Relaxed structures: P3121 GaPO4(10-12) on Pna21 BeSiN2(010)

1 cell of GaPO4(10-12) on 3 of BeSiN2(010), with [1-210] along [100]; the film is strained by +2.6% and +1.1% in the plane and −1.1% along its normal. The learned potential PET-MAD placed the film on the substrate, for up to three pairs of terminations. DFT then relaxed up to 6 Å on each side of the interface, with the rest of the substrate held and the rest of the film rigid, and the same atoms of each slab alone.

The interface (36 Be, 18 Ga, 72 N, 72 O, 18 P and 36 Si atoms), relaxed in r2SCAN+rVV10:
252
Lattice="0 4.9695 0 -14.0166 0 0 0 0 50.4" pbc="T T F"
N -13.432 2.895 6.955
N -8.76 2.895 6.955
N -4.087 2.895 6.955
N -11.046 4.52 7.022
N -6.373 4.52 7.022
N -1.701 4.52 7.022
Si -11.831 3.055 7.184
Si -7.159 3.055 7.184
Si -2.487 3.055 7.184
Be -9.44 4.339 7.177
Be -4.768 4.339 7.177
Be -0.096 4.339 7.177
Be -14.013 2.042 8.295
N -11.097 2.042 8.344
Be -9.341 2.042 8.295
N -6.425 2.042 8.344
Be -4.668 2.042 8.295
N -1.753 2.042 8.344
N -13.422 0.374 8.396
Si -11.676 0.424 8.367
N -8.75 0.374 8.396
Si -7.004 0.424 8.367
N -4.078 0.374 8.396
Si -2.332 0.424 8.367
N -13.448 2.905 9.848
N -8.776 2.905 9.848
N -4.103 2.905 9.848
Si -14.013 4.543 9.838
Si -9.341 4.543 9.838
Si -4.669 4.543 9.838
N -11.092 4.585 9.813
N -6.42 4.585 9.813
N -1.748 4.585 9.813
Be -11.687 2.905 9.869
Be -7.014 2.905 9.869
Be -2.342 2.905 9.869
N -13.452 0.425 11.241
N -8.78 0.425 11.241
N -4.108 0.425 11.241
Be -11.679 0.41 11.253
Be -7.007 0.41 11.253
Be -2.335 0.41 11.253
Si -14.014 2.063 11.254
N -11.09 2.091 11.271
Si -9.342 2.063 11.254
N -6.418 2.091 11.271
Si -4.669 2.063 11.254
N -1.746 2.091 11.271
N -13.426 2.878 12.672
Si -11.678 2.907 12.69
N -8.754 2.878 12.672
Si -7.006 2.907 12.69
N -4.082 2.878 12.672
Si -2.333 2.907 12.69
N -11.116 4.547 12.707
N -6.444 4.547 12.707
N -1.772 4.547 12.707
Be -14.015 4.559 12.691
Be -9.343 4.559 12.691
Be -4.671 4.559 12.691
N -13.426 0.394 14.141
Si -11.678 0.422 14.124
N -8.754 0.394 14.141
Si -7.006 0.422 14.124
N -4.082 0.394 14.141
Si -2.333 0.422 14.124
Be -14.015 2.075 14.123
N -11.116 2.062 14.106
Be -9.343 2.075 14.123
N -6.444 2.062 14.106
Be -4.671 2.075 14.123
N -1.772 2.062 14.106
N -11.09 4.576 15.542
N -6.418 4.576 15.542
N -1.746 4.576 15.542
N -13.452 2.907 15.577
Be -11.679 2.895 15.56
N -8.78 2.907 15.577
Be -7.007 2.895 15.56
N -4.108 2.907 15.577
Be -2.335 2.895 15.56
Si -14.014 4.548 15.559
Si -9.342 4.548 15.559
Si -4.669 4.548 15.559
N -13.452 0.422 16.975
Be -11.679 0.41 16.992
N -8.78 0.422 16.975
Be -7.007 0.41 16.992
N -4.108 0.422 16.975
Be -2.335 0.41 16.992
Si -14.014 2.063 16.993
N -11.09 2.091 17.01
Si -9.342 2.063 16.993
N -6.418 2.091 17.01
Si -4.669 2.063 16.993
N -1.746 2.091 17.01
N -13.433 2.876 18.403
Si -11.673 2.912 18.421
N -8.75 2.889 18.402
Si -7.008 2.91 18.431
N -4.078 2.874 18.432
Si -2.329 2.902 18.442
N -6.427 4.548 18.449
Be -14.005 4.552 18.416
N -11.119 4.55 18.408
Be -9.338 4.565 18.42
Be -4.684 4.555 18.43
N -1.779 4.547 18.458
N -13.441 0.371 19.831
Si -11.677 0.423 19.824
N -8.749 0.407 19.831
Be -13.997 2.046 19.832
N -11.117 2.061 19.822
N -6.425 2.064 19.834
Be -4.699 2.062 19.847
Si -7.014 0.428 19.864
N -4.069 0.409 19.932
Si -2.319 0.422 19.87
Be -9.336 2.092 19.864
N -1.78 2.071 19.893
N -11.085 4.564 21.196
N -13.457 2.872 21.253
Be -11.647 2.9 21.289
N -8.799 2.953 21.304
Si -13.959 4.514 21.285
Si -9.348 4.591 21.285
N -6.414 4.567 21.294
Si -4.702 4.564 21.318
N -1.732 4.584 21.321
Be -7.04 2.895 21.37
Be -2.306 2.959 21.367
N -4.024 2.968 21.452
N -13.331 0.334 22.614
N -8.793 0.531 22.596
Be -2.336 0.575 22.562
Si -13.856 1.907 22.602
Be -11.641 0.339 22.661
Be -7.168 0.571 22.674
N -6.405 2.033 22.667
N -11.165 2.101 22.733
Si -9.403 2.088 22.704
Si -4.801 2.085 22.694
N -4.063 0.477 22.809
N -1.543 1.913 23.026
O -11.101 4.284 23.834
O -8.674 2.904 23.986
O -13.304 2.556 24.078
O -6.835 4.697 24.19
P -11.642 2.862 24.385
O -4.348 2.958 24.381
Ga -5.005 4.768 24.363
Ga -0.94 1.863 24.89
P -7.98 3.848 24.948
O -10.785 1.75 25.036
Ga -10.869 0.042 25.687
O -4.325 0.857 25.725
O -8.945 4.754 25.668
P -3.852 2.312 25.785
O -12.019 3.565 25.794
O -2.356 2.536 25.857
O -7.132 3.034 25.938
O -0.319 0.618 26.083
O -4.467 3.092 26.934
O -11.333 0.677 27.369
P -0.725 0.086 27.484
O -2.273 0.15 27.522
O -9.523 2.527 27.569
Ga -7.715 2.528 27.602
O -0.25 3.615 27.655
O -6.986 0.864 27.764
P -10.584 1.642 28.258
Ga -3.584 4.12 28.263
O -0.166 0.934 28.63
O -11.601 2.596 28.905
O -6.893 3.591 28.861
P -6.435 0.086 28.96
O -4.902 0.189 28.95
Ga -13.432 2.555 28.95
O -9.81 0.789 29.275
O -2.735 3.159 29.552
O -6.949 0.671 30.279
O -13.861 3.242 30.579
O -12.078 0.072 30.888
Ga -10.25 0.082 30.893
O -2.738 1.117 30.949
P -3.231 2.571 30.875
O -4.763 2.688 30.887
O -9.611 3.354 31.088
Ga -6.117 1.673 31.561
P -13.125 4.152 31.566
O -2.663 3.355 32.066
O -0.151 0.111 32.207
O -9.442 1.103 32.186
Ga -1.982 0.07 32.252
P -9.002 2.57 32.261
O -7.47 2.674 32.252
O -12.377 3.274 32.577
O -5.302 0.674 32.853
O -9.516 3.155 33.581
O -2.411 0.758 33.881
P -5.798 0.086 34.177
O -7.33 0.203 34.188
Ga -12.817 2.566 34.195
O -0.629 2.556 34.19
O -5.305 3.602 34.251
O -12.178 0.87 34.389
P -1.675 1.667 34.867
Ga -8.684 4.157 34.862
O -5.23 0.871 35.368
O -2.718 2.596 35.508
O -12.009 3.588 35.487
P -11.569 0.086 35.563
O -10.037 0.189 35.554
Ga -4.55 2.555 35.554
O -0.927 0.789 35.878
O -7.869 3.159 36.155
O -12.083 0.671 36.882
O -4.978 3.242 37.182
O -3.196 0.072 37.491
Ga -1.368 0.082 37.497
P -8.365 2.571 37.478
O -9.898 2.688 37.49
O -7.872 1.117 37.553
O -0.653 3.314 37.653
Ga -11.18 1.603 38.142
P -4.252 4.146 38.202
O -7.833 3.401 38.669
O -5.306 0.111 38.818
O -12.55 2.595 38.84
Ga -7.114 0.114 38.906
O -0.517 1.048 38.909
P -0.058 2.577 38.856
O -3.501 3.325 39.226
O -10.367 0.438 39.302
O -0.553 3.21 40.148
O -7.602 1.111 40.397
O -10.346 3.277 40.647
P -10.8 4.749 40.642
O -12.314 4.857 40.774
Ga -0.104 4.87 40.756
O -3.105 1.126 40.897
O -5.671 2.724 40.936
Ga -3.828 2.792 40.991
Ga -9.124 2.035 41.255
P -6.575 1.692 41.637
O -10.131 0.582 41.763
O -2.86 3.896 42.027
O -0.985 0.572 42.088
P -2.602 0.44 42.221
O -5.954 0.583 42.342
O -7.753 2.508 42.314
O -3.017 1.092 43.461

The strained slab of P3121 GaPO4(10-12) alone (18 Ga, 72 O and 18 P atoms), relaxed in r2SCAN+rVV10:
108
Lattice="0 4.9695 0 -14.0166 0 0 0 0 33.6" pbc="T T F"
O -11.465 3.956 6.973
O -8.741 2.852 7.303
O -7.102 4.907 7.26
O -13.767 3.054 7.609
O -11.83 1.498 7.695
P -12.18 2.962 7.848
O -4.656 3.083 7.822
P -8.217 4.032 7.972
Ga -5.689 4.524 8.295
Ga -11.021 0.108 8.588
O -9.176 0.029 8.679
O -2.489 2.357 8.784
O -4.478 0.802 8.913
P -4.003 2.266 8.937
Ga -0.7 2.422 8.94
O -7.141 3.549 9.216
O -11.954 3.502 9.287
O -0.249 0.73 9.493
O -4.413 2.896 10.293
O -11.246 0.823 10.365
Ga -7.663 2.586 10.709
O -0.37 3.514 10.749
P -0.759 0.097 10.784
O -2.282 0.157 10.796
O -9.461 2.6 10.802
O -6.958 0.896 10.931
P -10.535 1.662 11.387
Ga -3.628 4.073 11.448
O -0.14 0.815 11.986
O -6.88 3.59 12.046
P -6.429 0.077 12.127
O -4.896 0.18 12.118
Ga -13.426 2.546 12.118
O -11.595 2.587 12.072
O -9.804 0.78 12.442
O -2.729 3.15 12.719
O -6.943 0.662 13.446
O -13.855 3.234 13.746
P -3.225 2.562 14.043
O -12.072 0.063 14.055
Ga -10.244 0.073 14.061
O -2.732 1.108 14.117
O -4.757 2.679 14.054
O -9.604 3.345 14.255
Ga -6.111 1.664 14.728
P -13.119 4.143 14.733
O -2.657 3.346 15.234
Ga -1.976 0.061 15.419
O -0.145 0.102 15.374
O -9.436 1.095 15.353
P -8.996 2.562 15.429
O -7.463 2.665 15.419
O -12.371 3.265 15.744
O -5.296 0.666 16.021
O -9.51 3.147 16.748
O -2.405 0.749 17.048
P -5.792 0.077 17.344
O -7.324 0.195 17.356
O -0.623 2.547 17.357
Ga -12.811 2.558 17.362
O -5.299 3.593 17.418
O -12.172 0.861 17.557
P -1.669 1.658 18.035
Ga -8.678 4.149 18.03
O -5.224 0.862 18.535
P -11.563 0.077 18.73
O -10.03 0.18 18.721
Ga -4.543 2.546 18.721
O -2.712 2.587 18.676
O -12.003 3.579 18.655
O -0.921 0.78 19.046
O -7.863 3.15 19.323
O -12.077 0.662 20.05
O -4.972 3.234 20.35
P -8.359 2.562 20.646
O -3.19 0.063 20.659
Ga -1.362 0.073 20.664
O -7.866 1.108 20.72
O -9.892 2.679 20.657
O -0.647 3.305 20.82
Ga -11.174 1.594 21.309
P -4.246 4.138 21.37
O -7.827 3.392 21.837
O -5.3 0.102 21.985
O -12.544 2.587 22.008
P -0.052 2.568 22.023
Ga -7.107 0.105 22.073
O -0.511 1.039 22.076
O -3.495 3.316 22.393
O -10.361 0.429 22.47
O -0.547 3.201 23.315
O -7.596 1.102 23.564
O -10.34 3.268 23.814
P -10.794 4.74 23.809
O -12.308 4.848 23.941
Ga -0.098 4.861 23.923
O -3.099 1.117 24.065
O -5.664 2.715 24.103
Ga -3.822 2.784 24.158
Ga -9.118 2.026 24.423
P -6.569 1.683 24.804
O -10.125 0.573 24.93
O -2.854 3.887 25.195
O -0.979 0.563 25.255
P -2.596 0.431 25.388
O -5.948 0.574 25.509
O -7.746 2.499 25.481
O -3.01 1.083 26.629

The interface (36 Be, 18 Ga, 72 N, 72 O, 18 P and 36 Si atoms), relaxed in r2SCAN+rVV10:
252
Lattice="0 4.9695 0 -14.0166 0 0 0 0 50.4" pbc="T T F"
N -11.029 2.101 6.892
N -6.357 2.101 6.892
N -1.684 2.101 6.892
N -13.398 0.455 6.956
N -8.725 0.455 6.956
N -4.053 0.455 6.956
Si -11.762 0.672 7.145
Si -7.089 0.672 7.145
Si -2.417 0.672 7.145
Be -9.466 1.942 7.1
Be -4.794 1.942 7.1
Be -0.122 1.942 7.1
Be -11.666 2.931 8.246
Be -6.993 2.931 8.246
Be -2.321 2.931 8.246
N -13.445 2.904 8.337
N -8.773 2.904 8.337
N -4.101 2.904 8.337
Si -14.007 4.538 8.299
Si -9.334 4.538 8.299
Si -4.662 4.538 8.299
N -11.081 4.565 8.288
N -6.409 4.565 8.288
N -1.736 4.565 8.288
N -13.457 0.411 9.746
N -8.784 0.411 9.746
N -4.112 0.411 9.746
Be -11.682 0.413 9.805
Be -7.01 0.413 9.805
Be -2.338 0.413 9.805
Si -14.013 2.058 9.771
N -11.086 2.089 9.784
Si -9.341 2.058 9.771
N -6.414 2.089 9.784
Si -4.669 2.058 9.771
N -1.741 2.089 9.784
N -13.423 2.878 11.178
Si -11.678 2.907 11.192
N -8.751 2.878 11.178
Si -7.006 2.907 11.192
N -4.079 2.878 11.178
Si -2.333 2.907 11.192
N -11.116 4.547 11.21
N -6.444 4.547 11.21
N -1.772 4.547 11.21
Be -14.015 4.559 11.193
Be -9.343 4.559 11.193
Be -4.671 4.559 11.193
N -13.426 0.394 12.643
Si -11.678 0.422 12.626
N -8.754 0.394 12.643
Si -7.006 0.422 12.626
N -4.082 0.394 12.643
Si -2.333 0.422 12.626
Be -14.015 2.075 12.625
N -11.116 2.062 12.608
Be -9.343 2.075 12.625
N -6.444 2.062 12.608
Be -4.671 2.075 12.625
N -1.772 2.062 12.608
N -11.09 4.576 14.044
N -6.418 4.576 14.044
N -1.746 4.576 14.044
N -13.452 2.907 14.079
Be -11.679 2.895 14.063
N -8.78 2.907 14.079
Be -7.007 2.895 14.063
N -4.108 2.907 14.079
Be -2.335 2.895 14.063
Si -14.014 4.548 14.062
Si -9.342 4.548 14.062
Si -4.669 4.548 14.062
N -13.452 0.422 15.478
Be -11.679 0.41 15.494
N -8.78 0.422 15.478
Be -7.007 0.41 15.494
N -4.108 0.422 15.478
Be -2.335 0.41 15.494
Si -14.014 2.063 15.496
N -11.09 2.091 15.513
Si -9.342 2.063 15.496
N -6.418 2.091 15.513
Si -4.669 2.063 15.496
N -1.746 2.091 15.513
N -13.426 2.878 16.914
Si -11.678 2.907 16.931
N -8.754 2.878 16.914
Si -7.006 2.907 16.931
N -4.082 2.878 16.914
Si -2.333 2.907 16.931
N -11.116 4.547 16.949
N -6.444 4.547 16.949
N -1.772 4.547 16.949
Be -14.015 4.559 16.932
Be -9.343 4.559 16.932
Be -4.671 4.559 16.932
N -6.447 2.059 18.333
N -1.755 2.062 18.348
N -13.419 0.395 18.394
Si -11.675 0.425 18.355
N -8.76 0.383 18.381
Si -6.996 0.419 18.371
N -4.084 0.404 18.368
Si -2.344 0.425 18.364
N -11.127 2.069 18.363
Be -9.328 2.065 18.366
Be -4.668 2.083 18.36
Be -0.013 2.069 18.359
Be -11.687 2.925 19.779
N -8.804 2.875 19.793
Be -6.985 2.888 19.785
N -4.093 2.918 19.764
Be -2.351 2.9 19.798
Si -9.314 4.524 19.803
N -11.095 4.589 19.809
N -6.416 4.567 19.78
Si -4.657 4.56 19.808
N -1.739 4.577 19.766
Si -0.022 4.552 19.797
N -13.441 2.917 19.87
Be -11.724 0.567 21.068
N -13.392 0.449 21.231
N -8.796 0.381 21.222
N -4.095 0.456 21.201
N -6.398 2.084 21.171
Si -4.654 2.091 21.215
Be -6.967 0.399 21.268
Be -2.339 0.409 21.327
Si -9.254 2.038 21.27
N -11.063 2.083 21.312
N -1.753 2.064 21.302
Si -0.049 2.064 21.256
N -4.101 3.014 22.523
Be -0.088 4.526 22.505
N -8.647 2.846 22.588
Si -6.953 2.873 22.616
Si -11.666 3.038 22.573
Si -2.446 3.071 22.594
N -1.622 4.505 22.589
N -13.379 2.904 22.712
Be -9.158 4.415 22.655
N -6.472 4.558 22.713
Be -4.685 4.595 22.698
N -10.859 4.297 23.204
O -6.404 1.793 23.778
O -3.931 0.415 23.954
O -8.575 0.102 24.072
O -2.071 2.245 24.137
P -6.973 0.316 24.36
Ga -0.194 2.391 24.41
O -13.559 0.675 24.546
P -3.26 1.312 24.924
O -6.178 4.134 25.007
Ga -10.082 4.383 24.974
O -4.168 2.286 25.649
O -13.465 3.456 25.698
O -7.195 1.079 25.779
Ga -6.062 2.498 25.778
P -13.016 4.932 25.826
O -11.503 0.143 25.91
O -2.332 0.6 25.924
O -9.434 3.151 26.165
O -13.604 0.599 27.084
O -6.465 3.167 27.451
O -4.65 0.041 27.573
Ga -2.826 0.089 27.626
P -9.855 2.615 27.556
O -11.398 2.687 27.592
O -9.372 1.174 27.719
O -2.099 3.398 27.816
Ga -12.707 1.673 28.318
P -5.702 4.152 28.311
O -9.288 3.455 28.709
O -2.027 1.155 28.896
Ga -8.54 0.111 29.004
O -6.709 0.151 28.958
P -1.544 2.611 29.013
O -0.011 2.714 29.004
O -4.918 3.314 29.328
O -11.86 0.715 29.605
O -2.058 3.196 30.332
O -8.969 0.798 30.632
P -12.356 0.127 30.928
O -13.889 0.244 30.94
O -7.187 2.597 30.941
Ga -5.359 2.607 30.947
O -11.863 3.642 31.003
O -4.719 0.91 31.141
P -8.233 1.708 31.619
Ga -1.225 4.198 31.614
O -11.788 0.911 32.12
O -4.551 3.629 32.239
P -4.111 0.126 32.315
O -2.578 0.23 32.305
Ga -11.108 2.595 32.305
O -9.276 2.636 32.26
O -7.485 0.83 32.63
O -0.411 3.2 32.907
O -4.625 0.711 33.634
O -11.536 3.283 33.934
O -9.754 0.112 34.243
Ga -7.926 0.122 34.248
P -0.907 2.611 34.23
O -2.439 2.729 34.242
O -0.414 1.157 34.304
O -7.286 3.395 34.443
Ga -3.792 1.713 34.916
P -10.8 4.193 34.921
O -0.339 3.396 35.422
O -7.118 1.144 35.541
Ga -13.675 0.111 35.607
O -11.843 0.151 35.562
P -6.678 2.611 35.616
O -5.145 2.714 35.607
O -10.053 3.314 35.932
O -2.978 0.715 36.208
O -7.192 3.196 36.936
O -0.087 0.798 37.236
P -3.474 0.127 37.532
O -5.006 0.244 37.544
O -12.321 2.597 37.544
Ga -10.493 2.607 37.55
O -2.981 3.642 37.606
O -9.778 0.87 37.706
Ga -6.289 4.129 38.195
P -13.377 1.702 38.256
O -2.942 0.957 38.723
P -9.184 0.133 38.91
O -7.659 0.151 38.894
O -0.414 2.636 38.871
Ga -2.222 2.64 38.959
O -9.643 3.574 38.962
O -12.626 0.881 39.279
O -5.475 2.963 39.356
O -9.678 0.766 40.201
O -2.71 3.636 40.45
O -5.454 0.833 40.7
P -5.909 2.305 40.695
Ga -9.229 2.426 40.809
O -7.423 2.413 40.827
Ga -12.953 0.348 41.044
O -0.779 0.28 40.989
O -12.23 3.651 40.951
Ga -4.232 4.56 41.309
P -1.683 4.217 41.69
O -5.24 3.107 41.816
O -11.985 1.452 42.081
O -10.11 3.097 42.141
P -11.727 2.966 42.274
O -2.861 0.064 42.367
O -1.062 3.108 42.395
O -12.142 3.618 43.514
